Relaxed structures: Fd-3m Ge(110) on P21/c SrNb2O6(010)

4 cells of Ge(110) on 1 of SrNb2O6(010), with [1-10] along [100]; the film is strained by −2.7% and −4.0% in the plane and +2.4% along its normal. The learned potential PET-MAD placed the film on the substrate, for up to three pairs of terminations. DFT then relaxed up to 6 Å on each side of the interface, with the rest of the substrate held and the rest of the film rigid, and the same atoms of each slab alone.

The strained slab of Fd-3m Ge(110) alone (Ge88H8), relaxed in r2SCAN+rVV10:
96
Lattice="7.6884 0 0 0.068 11.0025 0 0 0 35.84" pbc="T T F"
Ge 0.382 4.545 6.892
Ge 4.226 4.545 6.892
Ge 2.426 7.921 6.896
Ge 6.27 7.921 6.896
Ge 2.295 3.313 7.756
Ge 6.139 3.313 7.756
Ge 0.508 9.155 7.758
Ge 4.352 9.155 7.758
Ge 0.419 0.01 9.33
Ge 4.263 0.01 9.33
Ge 2.34 1.455 9.33
Ge 6.184 1.455 9.33
Ge 0.479 5.475 9.272
Ge 4.323 5.475 9.272
Ge 2.398 6.985 9.273
Ge 6.242 6.985 9.273
Ge 2.365 2.769 11.398
Ge 6.209 2.769 11.398
Ge 0.445 4.206 11.368
Ge 4.29 4.206 11.368
Ge 2.401 8.257 11.368
Ge 6.245 8.257 11.368
Ge 0.48 9.694 11.397
Ge 4.324 9.694 11.397
Ge 0.427 0.015 13.432
Ge 4.271 0.015 13.432
Ge 2.352 1.445 13.432
Ge 6.196 1.445 13.432
Ge 0.461 5.516 13.432
Ge 4.305 5.516 13.432
Ge 2.386 6.946 13.432
Ge 6.231 6.946 13.432
Ge 2.366 2.765 15.48
Ge 6.21 2.765 15.48
Ge 0.447 4.195 15.481
Ge 4.291 4.195 15.481
Ge 2.4 8.267 15.48
Ge 6.244 8.267 15.48
Ge 0.481 9.697 15.481
Ge 4.325 9.697 15.481
Ge 0.427 0.015 17.529
Ge 4.271 0.015 17.529
Ge 2.352 1.445 17.529
Ge 6.196 1.445 17.529
Ge 0.461 5.516 17.529
Ge 4.305 5.516 17.529
Ge 2.386 6.946 17.529
Ge 6.231 6.946 17.529
Ge 2.366 2.765 19.577
Ge 6.21 2.765 19.577
Ge 0.447 4.195 19.578
Ge 4.291 4.195 19.578
Ge 2.4 8.267 19.577
Ge 6.244 8.267 19.577
Ge 0.481 9.697 19.578
Ge 4.325 9.697 19.578
Ge 0.427 0.015 21.626
Ge 4.271 0.015 21.626
Ge 2.352 1.445 21.626
Ge 6.196 1.445 21.626
Ge 0.461 5.516 21.626
Ge 4.305 5.516 21.626
Ge 2.386 6.946 21.626
Ge 6.231 6.946 21.626
Ge 2.366 2.769 23.668
Ge 6.21 2.769 23.668
Ge 0.447 4.198 23.671
Ge 4.291 4.198 23.671
Ge 2.4 8.27 23.668
Ge 6.244 8.27 23.668
Ge 0.481 9.699 23.671
Ge 4.325 9.699 23.671
Ge 0.43 0.015 25.715
Ge 4.274 0.015 25.715
Ge 2.355 1.455 25.717
Ge 6.199 1.455 25.717
Ge 0.464 5.517 25.715
Ge 4.309 5.517 25.715
Ge 2.389 6.957 25.717
Ge 6.233 6.957 25.717
Ge 2.368 2.781 27.75
Ge 6.212 2.781 27.75
Ge 0.448 4.195 27.75
Ge 4.292 4.195 27.75
Ge 2.402 8.282 27.75
Ge 6.246 8.282 27.75
Ge 0.481 9.696 27.75
Ge 4.326 9.696 27.75
H 2.376 1.818 28.949
H 6.22 1.818 28.949
H 2.41 7.319 28.949
H 6.254 7.319 28.949
H 0.443 5.152 28.954
H 4.287 5.152 28.954
H 0.477 10.653 28.954
H 4.321 10.653 28.954
